Relaxed structures from a DFT study of these cases:
- the reaction Hf(CF3COO)2* + CF3COOH(g) → Hf(CF3COO)3* + H* (on O) at a top Hf atom (originally bonded to 6 O) on bare monoclinic HfO2(-111)
- a top Hf atom (originally bonded to 6 O) carrying 2 CF3COO (the surface has 2 H on its O atoms) on bare monoclinic HfO2(-111)
- a top Hf atom (originally bonded to 6 O) carrying 3 CF3COO (the surface has 3 H on its O atoms) on bare monoclinic HfO2(-111)

They can include metastable forms and reference structures, such as a clean host or a free molecule. Learned potentials proposed many of the starting structures, and made any amorphous part.

A slab (C6F9H3Hf36O78), relaxed in r2SCAN+rVV10 with the first 36 atoms held:
132
Lattice="11.8704 0 0 -4.9449 11.0328 0 0 0 27.5" pbc="T T F"
O 7.925 3.174 6
O 2.319 6.852 6
O -3.286 10.529 6
O 10.59 0.415 6.448
O 4.985 4.093 6.448
O -0.62 7.771 6.448
O 4.385 0.5 6.553
O -1.22 4.177 6.553
O 5.045 7.855 6.553
O 8.164 0.628 6.949
Hf 9.442 2.306 6.904
O 2.559 4.306 6.949
Hf 3.837 5.984 6.904
O -3.046 7.983 6.949
Hf -1.768 9.662 6.904
O 1.771 1.988 7.136
O 8.036 5.665 7.136
O 2.431 9.343 7.136
Hf 3.791 2.556 7.16
Hf -1.815 6.234 7.16
Hf 4.451 9.911 7.16
Hf 6.25 0.095 7.445
Hf 0.579 0.316 7.425
Hf 0.645 3.773 7.445
Hf 6.844 3.994 7.425
Hf 6.91 7.45 7.445
Hf 1.239 7.671 7.425
O 5.826 2.099 7.943
O 0.221 5.776 7.943
O 6.486 9.454 7.943
O -0.571 2.208 8.154
O 5.695 5.886 8.154
O 0.089 9.564 8.154
O 8.513 3.061 8.492
O 2.908 6.738 8.492
O -2.697 10.416 8.492
O 3.732 2.883 9.114
O -1.883 6.546 9.13
O 4.396 10.252 9.139
O 6.645 0.165 9.509
O 1.015 3.852 9.503
O 7.299 7.535 9.501
O 0.231 0.273 9.734
O 6.49 3.939 9.726
O 0.896 7.638 9.736
Hf 5.506 2.016 10.037
Hf 6.141 9.389 10.029
Hf -0.133 5.715 10.064
O 4.234 0.421 10.233
O 4.875 7.79 10.196
Hf -0.295 2.255 10.312
O -1.39 4.098 10.277
Hf 5.982 5.928 10.253
Hf 0.377 9.609 10.34
O 9.644 1.661 10.544
Hf 8.522 3.475 10.492
Hf 2.923 7.203 10.474
O -1.579 9.042 10.532
Hf -2.658 10.87 10.46
O 4.053 5.363 10.554
Hf 2.771 3.798 10.695
Hf -2.812 7.45 10.745
Hf 8.37 0.1 10.775
O 1.786 1.826 11.02
O 8.027 5.477 11.036
O 2.462 9.188 11.061
O 7.222 1.904 11.294
O 1.63 5.621 11.259
O -3.978 9.303 11.276
O 4.478 2.886 11.575
O -1.086 6.641 11.622
O 5.205 10.251 11.659
O 6.02 6.458 12.272
O -0.25 2.592 12.369
O 0.4 9.93 12.372
O 8.832 3.511 12.633
O 3.21 7.236 12.61
O -2.356 10.952 12.619
O 2.419 3.685 12.762
O -3.242 7.345 12.797
O 8.049 0.006 12.869
Hf 1.503 1.693 13.127
Hf 7.704 5.375 13.15
Hf 2.108 9.054 13.225
Hf -3.59 9.336 13.327
O 6.43 3.817 13.363
Hf 1.95 5.619 13.399
Hf 7.594 1.96 13.521
Hf 4.466 3.266 13.52
O -0.009 5.036 13.514
Hf 5.177 10.589 13.624
O 0.29 0.122 13.697
Hf -1.143 6.917 13.683
O 0.919 7.41 13.697
O 5.628 1.487 13.791
Hf 4.993 7.181 13.792
Hf -1.347 3.539 13.903
O 6.396 8.794 13.92
O 9.742 1.539 14.107
O 3.994 5.309 14.101
O 9.437 5.368 14.143
O -1.737 8.903 14.107
Hf -0.653 10.906 14.069
O 3.213 1.79 14.25
O 3.943 8.999 14.278
O 6.596 6.2 14.819
O 1.121 9.937 14.802
O 0.648 2.705 14.909
O 8.076 3.177 15.419
O 1.807 4.569 15.422
H 7.074 6.53 15.583
O 7.588 1.054 15.681
C 1.276 3.493 15.699
H 1.395 10.173 15.692
O -0.827 6.485 15.834
O -1.102 10.858 15.987
O -1.125 4.249 16.055
C 7.905 2.162 16.154
H 3.492 0.605 16.421
C -1.055 5.434 16.469
C 1.439 3.007 17.159
F 2.673 2.467 17.282
F 0.547 2.084 17.485
C 8.141 2.292 17.667
F 9.407 1.946 17.939
F 1.355 4.027 18.008
C -1.325 5.658 17.978
F 7.939 3.542 18.083
F -2.544 6.226 18.098
F 7.329 1.48 18.346
F -0.427 6.488 18.509
F -1.326 4.527 18.675

A slab (C6F9H3Hf36O78), relaxed in r2SCAN+rVV10 with the first 36 atoms held:
132
Lattice="11.8704 0 0 -4.9449 11.0328 0 0 0 27.5" pbc="T T F"
O 7.925 3.174 6
O 2.319 6.852 6
O -3.286 10.529 6
O 10.59 0.415 6.448
O 4.985 4.093 6.448
O -0.62 7.771 6.448
O 4.385 0.5 6.553
O -1.22 4.177 6.553
O 5.045 7.855 6.553
O 8.164 0.628 6.949
Hf 9.442 2.306 6.904
O 2.559 4.306 6.949
Hf 3.837 5.984 6.904
O -3.046 7.983 6.949
Hf -1.768 9.662 6.904
O 1.771 1.988 7.136
O 8.036 5.665 7.136
O 2.431 9.343 7.136
Hf 3.791 2.556 7.16
Hf -1.815 6.234 7.16
Hf 4.451 9.911 7.16
Hf 6.25 0.095 7.445
Hf 0.579 0.316 7.425
Hf 0.645 3.773 7.445
Hf 6.844 3.994 7.425
Hf 6.91 7.45 7.445
Hf 1.239 7.671 7.425
O 5.826 2.099 7.943
O 0.221 5.776 7.943
O 6.486 9.454 7.943
O -0.571 2.208 8.154
O 5.695 5.886 8.154
O 0.089 9.564 8.154
O 8.513 3.061 8.492
O 2.908 6.738 8.492
O -2.697 10.416 8.492
O 3.731 2.888 9.123
O -1.881 6.533 9.115
O 4.393 10.256 9.138
O 6.645 0.171 9.517
O 1.025 3.846 9.502
O 7.289 7.526 9.49
O 0.233 0.28 9.745
O 6.494 3.941 9.718
O 0.893 7.634 9.723
Hf 5.499 2.025 10.036
Hf -0.1 5.7 10.034
Hf 6.127 9.397 10.043
O 4.234 0.428 10.24
O 4.879 7.781 10.207
Hf -0.292 2.26 10.344
O -1.379 4.101 10.267
Hf 5.983 5.922 10.259
Hf 0.38 9.607 10.334
Hf 8.539 3.492 10.483
Hf 2.922 7.196 10.476
O -1.581 9.04 10.514
Hf -2.66 10.873 10.462
O 9.652 1.668 10.577
O 4.055 5.364 10.557
Hf 2.771 3.807 10.722
Hf -2.831 7.455 10.685
Hf 8.381 0.083 10.785
O 1.792 1.833 11.04
O 8.031 5.474 11.031
O 2.453 9.172 11.051
O 1.634 5.622 11.245
O -3.968 9.281 11.242
O 7.241 1.936 11.278
O 4.5 2.925 11.59
O -1.079 6.657 11.558
O 5.164 10.209 11.667
O 6.04 6.425 12.289
O -0.229 2.65 12.403
O 0.387 9.891 12.367
O 3.193 7.232 12.63
O -2.314 10.946 12.617
O 8.859 3.607 12.686
O -3.228 7.32 12.738
O 2.414 3.696 12.806
O 3.027 10.992 12.858
Hf 1.496 1.686 13.133
Hf 7.749 5.393 13.184
Hf 2.116 9.053 13.229
Hf -3.584 9.303 13.289
O 0.276 0.063 13.354
Hf 7.584 1.961 13.429
Hf 4.474 3.254 13.548
O 6.478 3.817 13.498
O -0.011 5.051 13.462
Hf 1.969 5.636 13.451
Hf -1.127 6.916 13.52
O 5.606 1.439 13.698
O 0.889 7.427 13.742
Hf 5.187 10.598 13.68
Hf 5.014 7.167 13.806
O 9.599 1.537 13.915
Hf -1.321 3.559 13.999
O 6.445 8.762 13.954
Hf -0.659 10.896 14.028
O 4.037 5.295 14.093
O -1.719 8.845 14.064
O 3.2 1.794 14.266
O -2.372 5.465 14.28
O 3.963 8.98 14.279
O 1.15 9.99 14.826
O 6.63 6.207 14.856
O 0.245 2.109 15.01
O 1.751 5.222 15.525
H 7.132 6.707 15.506
O 7.469 2.092 15.591
O 11.054 0.243 15.742
H 1.102 9.726 15.748
C -0.084 1.22 15.886
O 9.359 3.26 15.884
O -1.31 10.732 15.9
O -0.326 4.467 16.006
C 8.365 2.634 16.284
C 0.75 5 16.273
H 3.503 0.504 16.409
F 1.62 2.207 17.236
C 0.518 1.447 17.297
C 0.941 5.539 17.712
F 0.897 6.889 17.665
C 8.199 2.468 17.812
F 0.837 0.29 17.869
F -0.381 2.073 18.063
F 8.595 1.229 18.154
F 6.917 2.607 18.167
F 2.129 5.184 18.209
F 8.925 3.348 18.49
F -0.009 5.122 18.538

A slab (C6F9H3Hf36O78), relaxed in r2SCAN+rVV10 with the first 36 atoms held:
132
Lattice="11.8704 0 0 -4.9449 11.0328 0 0 0 27.5" pbc="T T F"
O 7.925 3.174 6
O 2.319 6.852 6
O -3.286 10.529 6
O 10.59 0.415 6.448
O 4.985 4.093 6.448
O -0.62 7.771 6.448
O 4.385 0.5 6.553
O -1.22 4.177 6.553
O 5.045 7.855 6.553
O 8.164 0.628 6.949
Hf 9.442 2.306 6.904
O 2.559 4.306 6.949
Hf 3.837 5.984 6.904
O -3.046 7.983 6.949
Hf -1.768 9.662 6.904
O 1.771 1.988 7.136
O 8.036 5.665 7.136
O 2.431 9.343 7.136
Hf 3.791 2.556 7.16
Hf -1.815 6.234 7.16
Hf 4.451 9.911 7.16
Hf 6.25 0.095 7.445
Hf 0.579 0.316 7.425
Hf 0.645 3.773 7.445
Hf 6.844 3.994 7.425
Hf 6.91 7.45 7.445
Hf 1.239 7.671 7.425
O 5.826 2.099 7.943
O 0.221 5.776 7.943
O 6.486 9.454 7.943
O -0.571 2.208 8.154
O 5.695 5.886 8.154
O 0.089 9.564 8.154
O 8.513 3.061 8.492
O 2.908 6.738 8.492
O -2.697 10.416 8.492
O 3.736 2.902 9.123
O -1.878 6.563 9.122
O 4.402 10.259 9.131
O 6.643 0.184 9.509
O 1.025 3.844 9.501
O 7.302 7.534 9.498
O 0.237 0.275 9.737
O 6.492 3.946 9.722
O 0.885 7.633 9.741
Hf 5.494 2.029 10.037
Hf 6.143 9.381 10.025
Hf -0.119 5.713 10.06
O 4.222 0.429 10.197
O -1.387 4.093 10.237
O 4.874 7.785 10.188
Hf -0.287 2.254 10.299
Hf 5.981 5.933 10.263
Hf 0.379 9.619 10.341
Hf 8.531 3.499 10.475
Hf 2.916 7.189 10.475
Hf -2.657 10.878 10.469
O 9.647 1.672 10.558
O 4.06 5.356 10.571
O -1.565 9.038 10.578
Hf 2.765 3.798 10.729
Hf -2.81 7.441 10.736
Hf 8.371 0.106 10.753
O 1.789 1.835 11.037
O 8.026 5.488 11.038
O 2.467 9.182 11.022
O 1.634 5.604 11.248
O 7.231 1.938 11.29
O -3.976 9.295 11.273
O 4.481 2.876 11.609
O -1.14 6.54 11.619
O 5.186 10.238 11.636
O 6.051 6.474 12.282
O 0.445 10.073 12.341
O -0.233 2.634 12.351
O 8.855 3.572 12.63
O 3.26 7.237 12.615
O -2.357 10.971 12.625
O 2.419 3.713 12.821
O -3.217 7.346 12.812
O 3.07 11.031 12.83
Hf 1.503 1.706 13.161
Hf 7.753 5.41 13.172
Hf 2.127 9.075 13.172
O 0.844 7.482 13.261
Hf -3.592 9.344 13.319
Hf 7.611 1.995 13.442
O 6.458 3.849 13.399
Hf 1.976 5.686 13.437
O 0.267 0.11 13.625
Hf 4.478 3.263 13.558
Hf 5.165 10.575 13.594
O 0.066 5.056 13.713
Hf -1.127 6.954 13.661
Hf 5.011 7.178 13.806
O 5.686 1.497 13.861
Hf -1.306 3.541 13.868
O 6.401 8.777 13.889
O 9.628 1.508 14.02
O 4.016 5.274 14.138
O -1.724 8.938 14.092
Hf -0.616 10.916 14.059
O -2.375 5.376 14.236
O 3.221 1.768 14.278
O 3.948 9.011 14.261
O 6.627 6.227 14.849
O 1.15 9.873 14.786
O 0.446 2.558 14.885
O 7.822 2.788 15.5
H 6.453 5.564 15.525
O 1.857 6.374 15.493
O -0.319 6.945 15.713
H 1.166 9.842 15.748
O 9.944 3.348 15.975
O -0.821 10.857 16.022
C 0.845 6.785 16.122
C 0.726 2.608 16.176
C 8.791 2.989 16.276
F 1.321 0.344 16.529
H 3.594 0.462 16.501
F 11.068 0.776 16.561
O 1.2 3.533 16.766
C 0.407 1.27 16.9
F 1.566 8.512 17.533
C 1.125 7.228 17.576
C 8.484 2.763 17.773
F 8.059 1.507 17.955
F 2.074 6.494 18.147
F 0.451 1.397 18.213
F 7.509 3.598 18.163
F 0.035 7.192 18.328
F 9.55 2.967 18.536

A slab (C6F9H3Hf36O78), relaxed in r2SCAN+rVV10 with the first 36 atoms held:
132
Lattice="11.8704 0 0 -4.9449 11.0328 0 0 0 27.5" pbc="T T F"
O 7.925 3.174 6
O 2.319 6.852 6
O -3.286 10.529 6
O 10.59 0.415 6.448
O 4.985 4.093 6.448
O -0.62 7.771 6.448
O 4.385 0.5 6.553
O -1.22 4.177 6.553
O 5.045 7.855 6.553
O 8.164 0.628 6.949
Hf 9.442 2.306 6.904
O 2.559 4.306 6.949
Hf 3.837 5.984 6.904
O -3.046 7.983 6.949
Hf -1.768 9.662 6.904
O 1.771 1.988 7.136
O 8.036 5.665 7.136
O 2.431 9.343 7.136
Hf 3.791 2.556 7.16
Hf -1.815 6.234 7.16
Hf 4.451 9.911 7.16
Hf 6.25 0.095 7.445
Hf 0.579 0.316 7.425
Hf 0.645 3.773 7.445
Hf 6.844 3.994 7.425
Hf 6.91 7.45 7.445
Hf 1.239 7.671 7.425
O 5.826 2.099 7.943
O 0.221 5.776 7.943
O 6.486 9.454 7.943
O -0.571 2.208 8.154
O 5.695 5.886 8.154
O 0.089 9.564 8.154
O 8.513 3.061 8.492
O 2.908 6.738 8.492
O -2.697 10.416 8.492
O 3.729 2.882 9.126
O -1.887 6.527 9.116
O 4.39 10.247 9.135
O 6.64 0.168 9.514
O 1.024 3.845 9.502
O 7.289 7.524 9.492
O 0.232 0.281 9.742
O 6.497 3.941 9.717
O 0.894 7.634 9.723
Hf 5.5 2.027 10.041
Hf -0.102 5.698 10.035
Hf 6.133 9.391 10.031
O 4.884 7.781 10.23
O 4.236 0.43 10.257
Hf -0.293 2.259 10.344
O -1.378 4.098 10.28
Hf 5.984 5.917 10.263
Hf 0.376 9.602 10.334
Hf 8.537 3.485 10.492
O 4.052 5.364 10.54
Hf 2.921 7.189 10.478
O -1.586 9.043 10.508
Hf -2.663 10.876 10.463
O 9.647 1.662 10.561
Hf 2.77 3.807 10.727
Hf -2.833 7.456 10.69
Hf 8.367 0.092 10.768
O 1.787 1.836 11.042
O 8.034 5.466 11.047
O 2.458 9.169 11.056
O 1.633 5.619 11.247
O -3.976 9.293 11.249
O 7.237 1.932 11.288
O -1.075 6.672 11.549
O 4.523 2.956 11.591
O 5.176 10.237 11.643
O 6.028 6.37 12.298
O -0.259 2.601 12.409
O 0.385 9.873 12.365
O 3.193 7.208 12.637
O -2.348 10.935 12.614
O 8.85 3.562 12.689
O -3.24 7.324 12.734
O 2.418 3.69 12.806
O 3.054 10.993 12.845
Hf 1.489 1.683 13.148
Hf 7.755 5.381 13.202
Hf 2.111 9.04 13.228
Hf -3.592 9.302 13.304
O -0.013 5.032 13.436
O 0.276 0.058 13.537
Hf 7.617 1.939 13.477
Hf 1.955 5.615 13.474
Hf -1.124 6.931 13.509
Hf 4.49 3.236 13.554
O 6.508 3.794 13.635
Hf 5.171 10.556 13.617
O 5.621 1.424 13.653
O 0.894 7.418 13.741
Hf 4.999 7.145 13.802
O 6.397 8.738 13.847
O 9.634 1.48 14.048
Hf -1.312 3.554 14.017
Hf -0.657 10.895 14.023
O 4.014 5.273 14.149
O -1.72 8.851 14.063
O 3.224 1.775 14.234
O -2.343 5.479 14.22
O 3.946 8.978 14.283
O 1.156 9.994 14.809
O 6.633 6.253 14.859
O 0.366 2.297 14.955
O 1.629 5.251 15.556
H 6.495 5.627 15.578
O 7.386 1.917 15.656
O 8.972 3.494 15.666
H 1.166 9.846 15.758
O -1.247 10.769 15.908
O -0.448 4.454 16.004
F 6.173 10.959 16.062
C 0.69 1.915 16.171
C 8.089 2.801 16.202
C 0.647 4.958 16.296
H 3.465 0.535 16.391
O 1.667 2.24 16.787
C -0.343 0.967 16.863
F 10.428 1.645 17.2
C 7.708 3.176 17.648
F 6.734 4.123 17.555
C 0.828 5.357 17.781
F 0.172 0.42 17.946
F 0.386 6.625 17.922
F 2.104 5.321 18.157
F 7.214 2.146 18.326
F 8.723 3.697 18.321
F 0.119 4.575 18.591

A slab (C6F9H3Hf36O78), relaxed in r2SCAN+rVV10 with the first 36 atoms held:
132
Lattice="11.8704 0 0 -4.9449 11.0328 0 0 0 27.5" pbc="T T F"
O 7.925 3.174 6
O 2.319 6.852 6
O -3.286 10.529 6
O 10.59 0.415 6.448
O 4.985 4.093 6.448
O -0.62 7.771 6.448
O 4.385 0.5 6.553
O -1.22 4.177 6.553
O 5.045 7.855 6.553
O 8.164 0.628 6.949
Hf 9.442 2.306 6.904
O 2.559 4.306 6.949
Hf 3.837 5.984 6.904
O -3.046 7.983 6.949
Hf -1.768 9.662 6.904
O 1.771 1.988 7.136
O 8.036 5.665 7.136
O 2.431 9.343 7.136
Hf 3.791 2.556 7.16
Hf -1.815 6.234 7.16
Hf 4.451 9.911 7.16
Hf 6.25 0.095 7.445
Hf 0.579 0.316 7.425
Hf 0.645 3.773 7.445
Hf 6.844 3.994 7.425
Hf 6.91 7.45 7.445
Hf 1.239 7.671 7.425
O 5.826 2.099 7.943
O 0.221 5.776 7.943
O 6.486 9.454 7.943
O -0.571 2.208 8.154
O 5.695 5.886 8.154
O 0.089 9.564 8.154
O 8.513 3.061 8.492
O 2.908 6.738 8.492
O -2.697 10.416 8.492
O 3.726 2.904 9.119
O -1.878 6.545 9.136
O 4.395 10.255 9.136
O 6.641 0.151 9.503
O 1.026 3.855 9.514
O 7.301 7.536 9.499
O 0.23 0.274 9.735
O 6.495 3.951 9.73
O 0.899 7.626 9.729
Hf 6.142 9.385 10.03
Hf 5.473 2.04 10.076
Hf -0.123 5.703 10.068
O 4.224 0.413 10.211
O 4.864 7.799 10.181
Hf -0.287 2.267 10.315
O -1.388 4.102 10.277
Hf 5.984 5.933 10.256
Hf 0.375 9.599 10.269
Hf -2.672 10.87 10.445
O 9.652 1.663 10.547
Hf 8.521 3.485 10.488
Hf 2.925 7.199 10.474
O -1.582 9.039 10.518
O 4.058 5.379 10.581
Hf 8.368 0.104 10.758
Hf 2.817 3.774 10.763
Hf -2.807 7.444 10.756
O 1.777 1.828 11.036
O 8.031 5.494 11.054
O 2.428 9.194 11.069
O 7.24 1.901 11.263
O 1.638 5.605 11.295
O -3.989 9.289 11.283
O 4.458 2.86 11.606
O -1.072 6.647 11.634
O 5.192 10.245 11.66
O 6.054 6.529 12.258
O 0.367 9.939 12.324
O -0.244 2.611 12.383
O 8.838 3.516 12.615
O 3.188 7.291 12.601
O -2.367 10.929 12.556
O -3.189 7.378 12.844
O 8.025 0 12.865
O 2.438 3.653 12.872
Hf 1.515 1.697 13.138
Hf 7.671 5.377 13.167
Hf 2.121 9.067 13.229
O 6.413 3.807 13.264
Hf -3.611 9.345 13.343
Hf 1.946 5.639 13.409
Hf 7.586 1.981 13.466
O 5.632 1.405 13.619
O -0.02 5.069 13.554
Hf 5.169 10.598 13.621
O 0.286 0.132 13.689
Hf -1.151 6.913 13.704
O 0.906 7.458 13.721
Hf 4.481 3.257 13.784
Hf 4.977 7.192 13.776
Hf -0.613 10.871 13.806
Hf -1.36 3.541 13.903
O 6.389 8.802 13.929
O 9.714 1.534 14.104
O 3.939 5.405 14.07
O 9.44 5.365 14.109
O -1.748 9.032 14.223
O 3.215 1.588 14.316
O 3.915 9.033 14.294
O 6.501 6.134 14.827
O 0.645 2.706 14.917
O 1.014 9.989 14.854
O 8.073 3.286 15.316
H 6.197 5.381 15.367
H 1.512 10.588 15.433
O 1.8 4.568 15.456
O 7.409 1.221 15.642
O 5.128 3.418 15.678
C 1.256 3.496 15.722
O -0.89 6.495 15.854
C 7.668 2.366 16.077
O -1.16 4.253 16.052
H 4.608 3.25 16.467
C -1.116 5.434 16.478
C 1.371 3.005 17.186
F 2.589 2.443 17.347
F 0.454 2.095 17.484
C 7.554 2.637 17.584
F 7.501 3.941 17.842
F 1.273 4.025 18.035
C -1.399 5.639 17.987
F 6.466 2.052 18.095
F -2.554 6.312 18.118
F 8.631 2.122 18.197
F -1.509 4.487 18.642
F -0.429 6.363 18.554

A slab (C6F9H3Hf36O78), relaxed in r2SCAN+rVV10 with the first 36 atoms held:
132
Lattice="11.8704 0 0 -4.9449 11.0328 0 0 0 27.5" pbc="T T F"
O 7.925 3.174 6
O 2.319 6.852 6
O -3.286 10.529 6
O 10.59 0.415 6.448
O 4.985 4.093 6.448
O -0.62 7.771 6.448
O 4.385 0.5 6.553
O -1.22 4.177 6.553
O 5.045 7.855 6.553
O 8.164 0.628 6.949
Hf 9.442 2.306 6.904
O 2.559 4.306 6.949
Hf 3.837 5.984 6.904
O -3.046 7.983 6.949
Hf -1.768 9.662 6.904
O 1.771 1.988 7.136
O 8.036 5.665 7.136
O 2.431 9.343 7.136
Hf 3.791 2.556 7.16
Hf -1.815 6.234 7.16
Hf 4.451 9.911 7.16
Hf 6.25 0.095 7.445
Hf 0.579 0.316 7.425
Hf 0.645 3.773 7.445
Hf 6.844 3.994 7.425
Hf 6.91 7.45 7.445
Hf 1.239 7.671 7.425
O 5.826 2.099 7.943
O 0.221 5.776 7.943
O 6.486 9.454 7.943
O -0.571 2.208 8.154
O 5.695 5.886 8.154
O 0.089 9.564 8.154
O 8.513 3.061 8.492
O 2.908 6.738 8.492
O -2.697 10.416 8.492
O 3.727 2.907 9.118
O -1.878 6.547 9.135
O 4.394 10.256 9.137
O 6.641 0.151 9.501
O 1.027 3.856 9.514
O 7.302 7.537 9.499
O 0.23 0.275 9.734
O 6.495 3.951 9.732
O 0.9 7.627 9.727
Hf 6.141 9.387 10.031
Hf 5.477 2.039 10.075
Hf -0.122 5.702 10.065
O 4.222 0.416 10.204
O 4.866 7.798 10.18
Hf -0.289 2.269 10.318
O -1.388 4.103 10.274
Hf 5.987 5.931 10.257
Hf 0.376 9.602 10.265
Hf -2.673 10.871 10.443
O 9.654 1.662 10.546
Hf 8.52 3.484 10.493
Hf 2.926 7.2 10.472
O -1.58 9.042 10.525
O 4.059 5.379 10.584
Hf 8.368 0.107 10.762
Hf 2.816 3.774 10.761
Hf -2.809 7.445 10.754
O 1.775 1.827 11.036
O 8.034 5.495 11.055
O 2.43 9.195 11.066
O 7.242 1.896 11.262
O 1.638 5.607 11.295
O -3.989 9.292 11.284
O 4.455 2.857 11.605
O -1.066 6.652 11.628
O 5.189 10.243 11.664
O 6.058 6.528 12.257
O 0.384 9.968 12.314
O -0.246 2.613 12.386
O 8.847 3.515 12.612
O 3.182 7.295 12.597
O -2.364 10.934 12.562
O -3.188 7.382 12.839
O 2.432 3.652 12.87
O 3.079 11.03 12.874
Hf 1.507 1.697 13.135
O 6.416 3.797 13.233
Hf 7.674 5.369 13.174
Hf 2.131 9.071 13.222
Hf -3.612 9.343 13.345
Hf 1.942 5.637 13.404
Hf 7.592 1.981 13.486
O 5.636 1.395 13.622
O -0.017 5.07 13.558
Hf 5.167 10.594 13.627
O 0.284 0.127 13.681
Hf -1.15 6.916 13.69
O 0.92 7.456 13.745
Hf 4.486 3.261 13.769
Hf 4.98 7.186 13.775
Hf -0.617 10.883 13.794
Hf -1.364 3.547 13.921
O 6.394 8.794 13.939
O 9.718 1.526 14.107
O 3.927 5.404 14.062
O 9.452 5.384 14.099
O -1.749 9.034 14.232
O 3.214 1.613 14.319
O 3.919 9.02 14.292
O 6.484 6.107 14.824
O 0.619 2.691 14.92
O 0.965 9.944 14.855
O 8.157 3.38 15.244
H 6.158 5.334 15.331
O 1.834 4.503 15.489
O 5.199 3.497 15.64
H 0.781 9.31 15.556
O 7.408 1.361 15.675
C 1.363 3.388 15.702
O -0.841 6.526 15.836
C 7.718 2.504 16.053
O -1.138 4.287 16.052
H 4.686 3.422 16.447
C -1.01 5.458 16.474
F 1.758 1.383 16.931
C 1.676 2.707 17.063
C 7.634 2.859 17.545
F 2.831 3.155 17.568
F 7.626 4.18 17.731
F 0.705 2.982 17.936
C -0.998 5.649 18.012
F 6.539 2.342 18.105
F 8.705 2.347 18.173
F 0.268 5.89 18.404
F -1.745 6.702 18.359
F -1.443 4.582 18.664
